Relaxed structures from a DFT study of the coincidence interface of Al3Sc(111) with N-terminated wurtzite AlN(000-1)

They can include metastable forms and reference structures, such as a clean host or a free molecule. Learned potentials proposed many of the starting structures, and made any amorphous part.

A slab (Al109N52Sc19), relaxed in r2SCAN with the first 26 atoms held:
180
Lattice="11.5584 0 0 -5.7792 10.0099 0 0 0 29.8041" pbc="T T F"
N 4.89 0.257 23.215
N 8.002 1.027 23.215
N -0.445 1.797 23.215
N 2.667 2.567 23.215
N 5.779 3.337 23.215
N 8.891 4.107 23.215
N 0.445 4.877 23.215
N 3.556 5.647 23.215
N 6.668 6.417 23.215
N -1.778 7.187 23.215
N 1.334 7.957 23.215
N 4.446 8.727 23.215
N -4.001 9.497 23.215
Al 0 0 23.804
Al 3.112 0.77 23.804
Al 6.224 1.54 23.804
Al 9.336 2.31 23.804
Al 0.889 3.08 23.804
Al 4.001 3.85 23.804
Al 7.113 4.62 23.804
Al -1.334 5.39 23.804
Al 1.778 6.16 23.804
Al 4.89 6.93 23.804
Al -3.556 7.7 23.804
Al -0.445 8.47 23.804
Al 2.667 9.24 23.804
Al 0.268 0.806 4.365
Al 6.046 0.799 4.36
Al -1.163 3.266 4.38
Al 1.704 3.267 4.373
Al 4.617 3.261 4.364
Al 7.483 3.266 4.373
Al -2.623 5.788 4.386
Al 3.156 5.796 4.382
Al -4.044 8.256 4.372
Al -1.199 8.253 4.371
Al 1.741 8.251 4.378
Al 4.573 8.25 4.38
Sc 3.159 0.766 4.526
Sc 8.937 0.765 4.525
Sc 0.269 5.774 4.554
Sc 6.046 5.773 4.55
Al 1.684 1.618 6.806
Al 4.634 1.615 6.806
Al 7.473 1.614 6.807
Al 10.403 1.618 6.811
Al 0.272 4.091 6.83
Al 6.048 4.089 6.829
Al -1.2 6.613 6.848
Al 7.507 6.615 6.843
Al -2.63 9.06 6.806
Al 3.158 9.073 6.822
Sc 3.162 4.101 6.901
Sc 8.936 4.108 6.937
Al 1.737 6.616 6.851
Al 4.581 6.612 6.851
Sc 0.268 9.099 6.854
Sc 6.042 9.103 6.854
Sc 6.092 2.446 9.187
Sc 0.27 2.49 9.205
Al -1.234 9.939 9.207
Al 1.696 9.943 9.206
Al -4.044 9.985 9.204
Al 4.611 9.969 9.217
Al 3.191 2.384 9.271
Al 8.95 2.445 9.26
Al 1.733 4.946 9.282
Al 4.618 4.929 9.277
Al -1.165 4.959 9.297
Al 7.477 4.964 9.306
Sc -2.651 7.419 9.267
Al 0.243 7.45 9.266
Sc 3.156 7.451 9.29
Al 6.048 7.472 9.278
Al 5.888 0.572 11.393
Al 0.388 0.888 11.457
Sc 8.879 0.784 11.611
Al 4.642 3.009 11.587
Al 1.916 3.221 11.589
Al -1.164 3.289 11.644
Al 3.194 5.769 11.635
Al 4.577 8.377 11.625
Al -4.101 8.556 11.6
Al 7.574 3.301 11.662
Sc 0.302 5.725 11.71
Al -2.62 5.777 11.712
Sc 6.051 5.842 11.742
Al -1.343 8.304 11.667
Al 1.609 8.286 11.678
Sc 3.158 0.685 13.513
Sc 6.312 1.715 13.845
Al 0.631 2.977 13.892
Sc 3.61 4.09 13.88
Al -3.581 7.466 13.908
Sc 5.736 9.706 13.87
Al 9.264 2.434 13.999
Al 7.407 4.677 14.012
Al -1.36 5.146 14
Al 1.806 6.463 14.017
Al 4.612 6.898 14.023
Al -0.134 8.673 13.971
Al 2.752 9.193 14.033
N 3.112 0.761 15.743
N 0.871 3.085 15.848
N -3.545 7.657 15.847
N 6.237 1.584 15.939
N 3.972 3.861 15.936
N 7.113 4.626 15.935
N -1.311 5.386 15.922
N -0.432 8.455 15.885
N 5.783 9.985 15.948
N 9.341 2.295 15.95
N 1.764 6.186 15.957
N 4.879 6.93 15.976
N 2.667 9.258 15.994
Al 4.883 0.273 16.344
Al -0.443 1.775 16.419
Al 2.653 2.527 16.372
Al 5.758 3.368 16.443
Al 8.901 4.101 16.426
Al 0.455 4.881 16.421
Al 6.656 6.413 16.428
Al -1.757 7.177 16.402
Al -3.968 9.485 16.362
Al 8.003 1.038 16.46
Al 3.54 5.663 16.466
Al 1.333 7.975 16.469
Al 4.438 8.723 16.473
N 4.879 0.259 18.291
N -0.436 1.797 18.336
N 2.656 2.545 18.301
N 8.895 4.109 18.346
N 0.45 4.867 18.338
N 6.673 6.422 18.343
N -1.777 7.187 18.321
N -3.978 9.486 18.295
N 8.001 1.035 18.368
N 5.772 3.35 18.351
N 3.546 5.648 18.369
N 1.325 7.964 18.371
N 4.447 8.726 18.377
Al 3.115 0.761 18.841
Al 6.212 1.543 18.837
Al 3.986 3.841 18.843
Al -0.457 8.482 18.849
Al -5.761 10.007 18.836
Al 9.342 2.314 18.859
Al 0.892 3.073 18.856
Al 7.117 4.623 18.859
Al -1.33 5.39 18.851
Al 1.769 6.161 18.869
Al 4.892 6.927 18.867
Al -3.549 7.699 18.852
Al 2.667 9.247 18.872
N 0.012 0 20.762
N 3.112 0.768 20.76
N 6.216 1.538 20.763
N 9.341 2.311 20.776
N 0.893 3.079 20.771
N 3.992 3.843 20.766
N 7.114 4.62 20.775
N -1.332 5.394 20.769
N 1.773 6.161 20.781
N 4.892 6.926 20.781
N -3.554 7.702 20.768
N -0.452 8.477 20.768
N 2.668 9.242 20.784
Al 4.888 0.26 21.289
Al 7.999 1.03 21.283
Al -0.44 1.793 21.285
Al 2.667 2.563 21.289
Al 5.775 3.335 21.281
Al 8.893 4.108 21.286
Al 0.444 4.875 21.289
Al 3.554 5.643 21.285
Al 6.67 6.416 21.289
Al -1.777 7.189 21.288
Al 1.33 7.96 21.286
Al 4.45 8.728 21.283
Al -3.998 9.496 21.289

A slab (Al109N52Sc19), relaxed in r2SCAN with the first 26 atoms held:
180
Lattice="11.5584 0 0 -5.7792 10.0099 0 0 0 29.8041" pbc="T T F"
N 4.89 0.257 23.215
N 8.002 1.027 23.215
N -0.445 1.797 23.215
N 2.667 2.567 23.215
N 5.779 3.337 23.215
N 8.891 4.107 23.215
N 0.445 4.877 23.215
N 3.556 5.647 23.215
N 6.668 6.417 23.215
N -1.778 7.187 23.215
N 1.334 7.957 23.215
N 4.446 8.727 23.215
N -4.001 9.497 23.215
Al 0 0 23.804
Al 3.112 0.77 23.804
Al 6.224 1.54 23.804
Al 9.336 2.31 23.804
Al 0.889 3.08 23.804
Al 4.001 3.85 23.804
Al 7.113 4.62 23.804
Al -1.334 5.39 23.804
Al 1.778 6.16 23.804
Al 4.89 6.93 23.804
Al -3.556 7.7 23.804
Al -0.445 8.47 23.804
Al 2.667 9.24 23.804
Al -1.037 4.89 4.333
Al -2.466 7.373 4.33
Al 0.396 7.376 4.347
Al 0.427 2.364 4.364
Al 3.273 2.369 4.365
Al 6.192 2.365 4.362
Al 9.054 2.363 4.356
Al 4.732 4.891 4.36
Al 3.299 7.372 4.378
Al 6.146 7.365 4.351
Al -3.935 9.918 4.353
Al 1.844 9.902 4.368
Sc 1.851 4.875 4.516
Sc 7.62 4.878 4.487
Sc -1.047 9.889 4.5
Sc 4.738 9.882 4.524
Al 0.429 0.728 6.819
Al 3.265 0.727 6.819
Al 6.196 0.719 6.808
Al 9.047 0.717 6.812
Al 1.848 3.175 6.824
Al 7.626 3.175 6.782
Al -2.46 5.727 6.759
Al 0.383 5.72 6.779
Al 3.304 5.72 6.823
Al 6.142 5.731 6.787
Sc -3.939 8.225 6.834
Al -1.043 8.201 6.779
Al 4.722 8.191 6.821
Sc -1.034 3.203 6.876
Sc 4.734 3.211 6.892
Sc 1.833 8.213 6.913
Sc -1.019 6.55 9.132
Al 7.638 6.569 9.133
Sc 7.625 1.538 9.215
Al 6.199 4.05 9.188
Al 9.1 4.034 9.193
Sc 4.726 6.536 9.241
Al -2.492 9.076 9.201
Al 6.168 9.062 9.219
Al 10.496 1.534 9.259
Sc 1.832 1.555 9.297
Al 4.733 1.552 9.266
Al 0.397 4.03 9.255
Al 3.294 4.025 9.276
Al 1.839 6.509 9.252
Al 3.262 9.039 9.255
Al 0.396 9.057 9.278
Al -2.408 7.371 11.388
Al -1.053 4.905 11.497
Sc 7.686 4.97 11.516
Al 6.32 7.434 11.467
Al 9.043 2.399 11.595
Al 6.221 2.468 11.556
Al 4.807 4.798 11.612
Al 3.121 7.388 11.575
Sc 4.644 9.772 11.646
Al -3.953 9.854 11.649
Al 3.336 2.369 11.711
Sc 1.866 4.793 11.711
Al 0.364 7.312 11.664
Sc -1.099 9.915 11.689
Al 1.754 9.962 11.724
Al 0.219 2.304 11.787
Sc 4.828 6.777 13.782
Sc -3.627 7.818 13.793
Al 0.266 0.179 14.014
Al 3.035 0.767 14.044
Al 5.778 1.565 13.976
Al 1.393 2.99 13.999
Al 3.987 3.804 14.048
Al 6.764 4.342 14.003
Al 1.802 6.417 13.996
Al -0.121 8.618 13.974
Al 2.824 9.006 13.955
Sc -1.458 3.719 14.115
N 9.373 2.42 15.848
N 0.033 0.058 15.936
N 6.213 1.503 15.873
N 0.885 3.105 15.894
N 7.053 4.565 15.933
N -1.361 5.283 15.851
N 1.758 6.179 15.929
N 4.889 6.935 15.908
N -3.548 7.659 15.906
N -0.428 8.446 15.873
N 2.725 9.299 15.879
N 3.146 0.758 16
N 3.945 3.857 16
Al 8.054 1.095 16.331
Al -0.462 1.833 16.436
Al 5.73 3.297 16.445
Al 0.423 4.896 16.417
Al 3.535 5.663 16.447
Al 6.657 6.39 16.418
Al -1.758 7.102 16.354
Al 1.368 7.991 16.398
Al 4.485 8.755 16.401
Al -3.976 9.476 16.427
Al 4.904 0.217 16.45
Al 2.655 2.55 16.476
Al 8.829 4.121 16.511
N 8.011 1.049 18.289
N -0.447 1.813 18.348
N 0.443 4.882 18.341
N 6.664 6.403 18.338
N -1.76 7.169 18.299
N 1.349 7.976 18.321
N 4.458 8.74 18.324
N -3.996 9.481 18.346
N 4.906 0.239 18.354
N 2.649 2.557 18.376
N 5.761 3.313 18.357
N 8.866 4.115 18.392
N 3.551 5.659 18.357
Al 0.009 0.007 18.849
Al 4.891 6.942 18.847
Al -3.544 7.683 18.833
Al -0.435 8.453 18.849
Al 2.678 9.263 18.83
Al 3.116 0.755 18.856
Al 6.237 1.527 18.858
Al 9.33 2.312 18.861
Al 0.881 3.09 18.876
Al 3.987 3.851 18.859
Al 7.083 4.613 18.877
Al -1.332 5.391 18.86
Al 1.775 6.175 18.851
N 0.004 0.003 20.769
N 3.116 0.765 20.774
N 6.23 1.534 20.774
N 9.333 2.308 20.776
N 0.885 3.085 20.785
N 3.997 3.852 20.776
N 7.101 4.619 20.785
N -1.334 5.391 20.776
N 1.776 6.167 20.77
N 4.891 6.937 20.769
N -3.55 7.692 20.761
N -0.443 8.461 20.768
N 2.67 9.248 20.757
Al 4.893 0.25 21.283
Al 8.004 1.026 21.293
Al -0.446 1.797 21.289
Al 2.666 2.564 21.285
Al 5.773 3.331 21.289
Al 8.887 4.107 21.284
Al 0.444 4.882 21.291
Al 3.556 5.651 21.282
Al 6.667 6.42 21.286
Al -1.778 7.184 21.29
Al 1.338 7.961 21.284
Al 4.447 8.732 21.282
Al -3.998 9.491 21.28

A periodic cell (Al133N52Sc27), relaxed in r2SCAN with the first 42 atoms held:
212
Lattice="11.5584 0 0 -5.7792 10.0099 0 0.3894 -1.8111 26.6901" pbc="T T T"
Al 1.778 1.405 1.318
Al 4.685 1.389 1.321
Al -2.558 8.888 1.324
Al 7.612 1.401 1.419
Al 10.5 1.417 1.388
Al 6.114 3.84 1.393
Al 0.302 3.928 1.421
Sc 3.174 3.896 1.417
Al 7.551 6.347 1.423
Al -1.15 6.421 1.394
Al 4.637 6.36 1.358
Al 1.771 6.451 1.356
Sc 0.363 8.943 1.42
Al 3.282 8.886 1.351
Sc 6.149 8.854 1.415
Sc 9.006 3.891 1.508
Al 9.42 2.101 24.748
N 8.051 0.807 24.811
N -0.331 1.564 24.813
N -2.583 3.933 24.815
N 10.257 -1.485 24.858
N 1.853 -0.724 24.87
N 4.977 0.054 24.869
N 2.796 2.352 24.93
N 5.889 3.166 24.857
N 0.543 4.616 24.865
N 3.635 5.432 24.852
N 6.724 6.248 24.932
N -1.694 6.969 24.871
N 1.389 7.705 24.926
Al 8.496 -0.977 25.477
Al 0.049 -0.235 25.467
Al 3.196 0.533 25.466
Al 6.301 1.373 25.463
Al 0.986 2.839 25.491
Al 4.128 3.683 25.473
Al 7.207 4.435 25.485
Al -1.216 5.163 25.469
Al 1.875 5.885 25.471
Al 4.902 6.737 25.467
Al -3.457 7.501 25.466
Al -0.384 8.271 25.462
Al 0.328 7.24 3.75
Al 4.691 9.737 3.745
Sc 0.364 2.248 3.809
Al 3.232 2.223 3.763
Sc 6.125 2.191 3.807
Al 9.029 2.221 3.801
Al -1.116 4.747 3.806
Al 1.778 4.746 3.769
Al 4.668 4.711 3.752
Al 7.549 4.709 3.804
Sc -2.582 7.24 3.81
Sc 3.23 7.231 3.809
Al 6.106 7.212 3.766
Al -3.994 9.739 3.762
Al -1.111 9.731 3.762
Al 1.805 9.728 3.764
Sc 9.018 0.546 6.138
Al 0.347 0.562 6.147
Sc 3.229 0.556 6.142
Al 6.121 0.551 6.145
Al 1.792 3.068 6.145
Al 4.67 3.053 6.148
Sc 0.342 5.573 6.147
Sc 6.107 5.556 6.147
Al -4 8.061 6.145
Al -1.112 8.065 6.148
Al 4.675 8.056 6.149
Al -1.104 3.066 6.167
Al 7.569 3.057 6.164
Al -2.556 5.563 6.171
Al 3.226 5.564 6.154
Al 1.788 8.062 6.15
Al 1.781 1.391 8.51
Al 4.677 1.387 8.511
Al 7.569 1.384 8.509
Al 10.453 1.385 8.514
Al 0.346 3.91 8.522
Sc 3.231 3.891 8.523
Al 6.113 3.905 8.525
Al -1.103 6.395 8.537
Al 1.784 6.397 8.538
Al 4.671 6.391 8.537
Al 7.551 6.396 8.533
Al -2.557 8.88 8.507
Sc 0.337 8.889 8.503
Al 3.232 8.884 8.517
Sc 6.116 8.89 8.5
Sc 9.006 3.898 8.558
Sc 6.162 2.235 10.848
Al 4.612 -0.279 10.881
Al 7.539 -0.279 10.868
Al 10.465 -0.253 10.88
Al 1.809 -0.233 10.871
Al 3.257 2.175 10.924
Al 9.019 2.24 10.912
Sc 0.336 2.277 10.865
Al -1.101 4.743 10.943
Al 1.809 4.725 10.925
Al 4.686 4.711 10.927
Sc -2.577 7.206 10.921
Al 0.313 7.242 10.922
Sc 3.227 7.238 10.943
Al 6.123 7.271 10.934
Al 7.555 4.748 10.951
Al 5.958 0.36 13.067
Al 0.447 0.671 13.119
Al 4.708 2.802 13.242
Al 1.989 2.999 13.249
Sc 8.949 0.576 13.256
Al -1.099 3.081 13.305
Al 7.65 3.09 13.319
Sc 0.375 5.51 13.338
Al 3.267 5.548 13.291
Al -1.274 8.09 13.329
Al 1.675 8.074 13.336
Al 4.649 8.172 13.29
Al -4.026 8.353 13.26
Al -2.547 5.56 13.37
Sc 6.125 5.626 13.376
Sc 3.231 0.482 15.181
Sc 0.041 -0.518 15.535
Sc 6.387 1.516 15.512
Sc 3.671 3.874 15.53
Al 0.706 2.718 15.561
Al -3.456 7.266 15.556
Al -0.058 8.483 15.626
Al 8.595 -1.015 15.688
Al 9.341 2.216 15.661
Al 7.497 4.467 15.662
Al -1.279 4.925 15.654
Al 1.877 6.26 15.656
Al 4.677 6.684 15.661
N 3.195 0.55 17.387
N 0.95 2.866 17.506
N -3.464 7.451 17.483
N -0.353 8.244 17.524
N 8.523 -0.956 17.644
N 0.08 -0.232 17.609
N 6.323 1.374 17.603
N 9.42 2.086 17.612
N 4.056 3.653 17.574
N 7.202 4.419 17.581
N -1.232 5.168 17.574
N 1.845 5.973 17.585
N 4.956 6.722 17.599
Al 1.894 -0.733 18.02
Al 4.964 0.061 18.007
Al 2.74 2.317 18.028
Al 8.086 0.832 18.139
Al -0.369 1.566 18.099
Al 5.839 3.164 18.098
Al -2.576 3.887 18.105
Al 0.54 4.667 18.074
Al 3.62 5.453 18.119
Al 6.735 6.209 18.073
Al -1.677 6.966 18.054
Al 1.409 7.761 18.117
Al 4.513 8.51 18.129
N 1.885 -0.736 19.941
N 4.958 0.046 19.939
N 2.747 2.332 19.941
N -0.363 1.588 20.025
N 5.853 3.15 19.995
N -2.581 3.892 20.033
N 0.539 4.655 19.98
N 3.627 5.439 20.013
N 6.75 6.222 19.976
N -1.697 6.978 19.963
N 1.399 7.746 20.006
N 4.52 8.508 20.02
N 8.088 0.829 20.057
Al 8.518 -0.996 20.531
Al 0.101 -0.234 20.491
Al 3.195 0.551 20.51
Al 6.276 1.341 20.492
Al 0.995 2.867 20.513
Al 4.067 3.633 20.511
Al 7.182 4.433 20.518
Al -1.232 5.191 20.506
Al 1.85 5.951 20.536
Al 4.973 6.715 20.536
Al -3.469 7.487 20.518
Al -0.375 8.27 20.516
Al 9.423 2.104 20.573
N 8.502 -1.013 22.427
N 0.098 -0.243 22.397
N 3.189 0.558 22.419
N 6.267 1.34 22.398
N 1.017 2.864 22.413
N 4.08 3.635 22.418
N 7.177 4.45 22.417
N -1.226 5.203 22.406
N 1.852 5.942 22.434
N 4.968 6.719 22.435
N -3.473 7.486 22.425
N -0.369 8.268 22.425
N 9.422 2.102 22.562
Al 7.998 0.75 22.903
Al -0.255 1.547 22.908
Al -2.606 4.006 22.91
Al 10.29 -1.498 22.963
Al 1.868 -0.734 22.97
Al 4.959 0.049 22.969
Al 2.783 2.353 22.999
Al 5.86 3.146 22.961
Al 0.54 4.649 22.973
Al 3.634 5.431 22.961
Al 6.732 6.236 23.001
Al -1.692 6.987 22.97
Al 1.394 7.718 22.995

A periodic cell (Al133N52Sc27), relaxed in r2SCAN with the first 42 atoms held:
212
Lattice="11.5584 0 0 -5.7792 10.0099 0 0.3894 -1.8111 26.6901" pbc="T T T"
Al 1.778 1.405 1.318
Al 4.685 1.389 1.321
Al -2.558 8.888 1.324
Al 7.612 1.401 1.419
Al 10.5 1.417 1.388
Al 6.114 3.84 1.393
Al 0.302 3.928 1.421
Sc 3.174 3.896 1.417
Al 7.551 6.347 1.423
Al -1.15 6.421 1.394
Al 4.637 6.36 1.358
Al 1.771 6.451 1.356
Sc 0.363 8.943 1.42
Al 3.282 8.886 1.351
Sc 6.149 8.854 1.415
Sc 9.006 3.891 1.508
Al 9.42 2.101 24.748
N 8.051 0.807 24.811
N -0.331 1.564 24.813
N -2.583 3.933 24.815
N 10.257 -1.485 24.858
N 1.853 -0.724 24.87
N 4.977 0.054 24.869
N 2.796 2.352 24.93
N 5.889 3.166 24.857
N 0.543 4.616 24.865
N 3.635 5.432 24.852
N 6.724 6.248 24.932
N -1.694 6.969 24.871
N 1.389 7.705 24.926
Al 8.496 -0.977 25.477
Al 0.049 -0.235 25.467
Al 3.196 0.533 25.466
Al 6.301 1.373 25.463
Al 0.986 2.839 25.491
Al 4.128 3.683 25.473
Al 7.207 4.435 25.485
Al -1.216 5.163 25.469
Al 1.875 5.885 25.471
Al 4.902 6.737 25.467
Al -3.457 7.501 25.466
Al -0.384 8.271 25.462
Al 0.323 7.242 3.75
Al 4.686 9.739 3.748
Sc 0.359 2.25 3.81
Al 3.229 2.223 3.762
Sc 6.122 2.193 3.808
Al 9.025 2.223 3.803
Al -1.118 4.748 3.805
Al 1.772 4.748 3.766
Al 4.665 4.713 3.75
Al 7.545 4.712 3.803
Sc -2.587 7.24 3.811
Sc 3.225 7.232 3.808
Al 6.102 7.215 3.765
Al -3.998 9.74 3.762
Al -1.116 9.732 3.761
Al 1.801 9.731 3.765
Al 0.338 0.562 6.148
Sc 3.221 0.559 6.143
Al 6.115 0.554 6.143
Sc 9.009 0.55 6.143
Al 1.779 3.068 6.144
Al 4.666 3.054 6.147
Sc 0.335 5.575 6.143
Al 3.218 5.567 6.149
Sc 6.1 5.561 6.143
Al -4.009 8.065 6.144
Al -1.119 8.07 6.148
Al 1.782 8.068 6.149
Al 4.665 8.062 6.149
Al -1.111 3.067 6.172
Al 7.559 3.056 6.171
Al -2.564 5.563 6.172
Al 1.767 1.398 8.511
Al 4.669 1.397 8.51
Al 7.563 1.383 8.524
Al 10.44 1.388 8.528
Al 0.332 3.912 8.525
Sc 3.214 3.902 8.502
Al 6.103 3.901 8.527
Al -1.11 6.4 8.527
Al 1.776 6.404 8.526
Al 4.656 6.4 8.526
Al 7.537 6.395 8.524
Al -2.562 8.894 8.51
Sc 0.335 8.902 8.501
Al 3.221 8.895 8.526
Sc 6.105 8.895 8.503
Sc 8.997 3.896 8.566
Al 4.607 -0.277 10.88
Al 7.512 -0.299 10.919
Al 1.793 -0.225 10.885
Al 10.448 -0.247 10.896
Al 3.243 2.185 10.883
Sc 6.154 2.203 10.889
Al 8.998 2.225 10.944
Sc 0.321 2.286 10.891
Al -1.121 4.738 10.944
Al 1.807 4.713 10.919
Al 4.677 4.71 10.895
Al 7.542 4.728 10.944
Sc -2.614 7.203 10.889
Al 0.296 7.228 10.894
Sc 3.214 7.233 10.931
Al 6.1 7.277 10.921
Al 0.444 0.681 13.145
Al 4.696 2.895 13.139
Al -1.295 8.12 13.138
Al 5.911 0.383 13.252
Sc 8.889 0.555 13.326
Al 2.014 2.99 13.254
Sc 0.371 5.483 13.326
Al 3.287 5.529 13.283
Sc 6.145 5.655 13.328
Al 1.692 8.019 13.28
Al 4.649 8.158 13.282
Al -4.078 8.323 13.252
Al -1.132 3.064 13.366
Al 7.548 3.065 13.359
Al -2.569 5.56 13.361
Sc 3.205 0.563 15.196
Sc 0.048 -0.553 15.538
Sc 3.812 3.848 15.527
Sc -0.029 8.404 15.525
Al 6.324 1.588 15.571
Al 0.754 2.721 15.568
Al -3.242 7.35 15.554
Al 9.295 2.23 15.668
Al 7.389 4.444 15.662
Al -1.299 4.984 15.662
Al 1.915 6.212 15.661
Al 4.731 6.637 15.661
Al 2.955 8.869 15.673
N 3.201 0.556 17.385
N 6.333 1.352 17.518
N 0.943 2.864 17.513
N -3.457 7.463 17.491
N 8.535 -0.971 17.627
N 0.092 -0.232 17.609
N 9.411 2.084 17.593
N 4.064 3.647 17.588
N 7.2 4.425 17.584
N -1.232 5.17 17.584
N 1.86 5.948 17.605
N 4.977 6.711 17.607
N -0.342 8.275 17.584
Al 1.902 -0.73 18.032
Al 4.964 0.073 18.03
Al 2.738 2.327 18.026
Al 8.087 0.813 18.109
Al -0.372 1.563 18.093
Al 5.85 3.148 18.07
Al -2.579 3.89 18.099
Al 0.542 4.662 18.083
Al 3.634 5.443 18.123
Al 6.752 6.216 18.079
Al -1.669 6.98 18.067
Al 1.427 7.746 18.116
Al 4.527 8.5 18.123
N 1.892 -0.732 19.949
N 4.965 0.065 19.948
N 2.745 2.333 19.941
N 8.083 0.824 20.034
N -0.368 1.586 20.02
N 5.863 3.134 19.976
N -2.58 3.888 20.027
N 0.539 4.652 19.988
N 3.638 5.435 20.019
N 6.759 6.222 19.981
N -1.694 6.977 19.974
N 1.412 7.74 20.008
N 4.526 8.506 20.017
Al 8.524 -0.999 20.526
Al 0.102 -0.234 20.49
Al 3.196 0.559 20.517
Al 6.285 1.343 20.51
Al 0.994 2.865 20.514
Al 4.075 3.627 20.503
Al 7.184 4.428 20.511
Al -1.232 5.189 20.508
Al 1.858 5.946 20.536
Al 4.98 6.714 20.536
Al -3.463 7.487 20.524
Al -0.365 8.271 20.504
Al 9.42 2.1 20.566
N 8.505 -1.012 22.424
N 0.1 -0.242 22.397
N 3.191 0.559 22.423
N 6.274 1.34 22.406
N 1.017 2.861 22.413
N 4.085 3.631 22.414
N 7.177 4.447 22.413
N -1.226 5.201 22.407
N 1.855 5.94 22.435
N 4.971 6.72 22.436
N -3.471 7.487 22.429
N -0.365 8.27 22.419
N 9.421 2.1 22.558
Al 8.002 0.748 22.908
Al -0.255 1.546 22.908
Al -2.606 4.004 22.909
Al 10.292 -1.499 22.963
Al 1.869 -0.734 22.97
Al 4.961 0.047 22.97
Al 2.785 2.354 22.999
Al 5.862 3.147 22.964
Al 0.541 4.648 22.972
Al 3.637 5.429 22.958
Al 6.734 6.235 23
Al -1.688 6.988 22.968
Al 1.396 7.717 22.992
